Trigonal LiMg3Ge8 from first principles

This crystal was built from MgGe2 (R-3m; itself a constructed crystal) by replacing 25% of the Mg by Cd in an ordered pattern, then replacing Cd by Li.

Structure relaxed by r2SCAN in our DFT code. Relaxed separately: PBEsol (our DFT code), the machine-learned potential MACE-MPA-0 and AM05 (VASP).

Computing times, on virtual CPUs of a shared Intel Xeon server
Method | k-points | One run
r2SCAN (our DFT code) | 5×5×5 | 86 s on 1 CPU
PBEsol (our DFT code) | 5×5×5 | 57 s on 1 CPU
AM05 (VASP) | 5×5×5 | not given
r2SCAN (our DFT code, second run) | 5×5×5 | 52 s on 1 CPU
HSE06 (our DFT code) | 5×5×5 | 1.7 min on 6 CPUs
HISS (our DFT code) | 5×5×5 | 94 s on 6 CPUs
MACE-MPA-0 | n/a | under 1 s on 1 CPU
One run is the wall time to compute the 12-atom cell from scratch, at fixed geometry with those k-points, plus any analysis of its bands, orbitals and charges, which differs between methods.

The density of states is a broadened average over interpolated bands, and can be 20% or more from the value at the Fermi level itself.

The crystal is trigonal (R-3m). Its primitive cell in extended XYZ format, in Å:
12
Lattice="-3.9272 -2.2674 4.5894 3.9272 -2.2674 4.5894 0 4.5348 4.5894" pbc="T T T"
Li 0 0 0
Mg 1.964 1.134 4.589
Mg -1.964 1.134 4.589
Mg 0 -2.267 4.589
Ge 0 0 2.791
Ge 1.963 1.133 7.464
Ge -1.963 1.133 7.464
Ge 0 -2.267 7.464
Ge 0 2.267 6.304
Ge 1.963 -1.133 6.304
Ge -1.963 -1.133 6.304
Ge 0 0 10.977

Formation energy (eV/atom): r2SCAN gives −0.101, PBEsol gives −0.109, MACE-MPA-0 gives −0.092, AM05 gives −0.087
Volume per atom (Å³): r2SCAN gives 20.43, PBEsol gives 20.28, MACE-MPA-0 gives 20.94, AM05 gives 20.47
Bulk modulus (GPa): PBEsol gives 54, MACE-MPA-0 gives 51
Density of states within 0.4 eV of E_F (states/eV per atom): r2SCAN gives 0.13, PBEsol gives 0.19, AM05 gives 0.19
Shear modulus (GPa): PBEsol gives 30, MACE-MPA-0 gives 22
Debye temperature from elasticity (K): PBEsol gives 311, MACE-MPA-0 gives 269

It has no band gap in r2SCAN. It has none in HSE06 or HISS either. VdW-DF2 in the program VASP disagrees on the volume per atom, giving 22.90 Å³.

At 0 K, r2SCAN finds no imaginary vibration at the zone centre.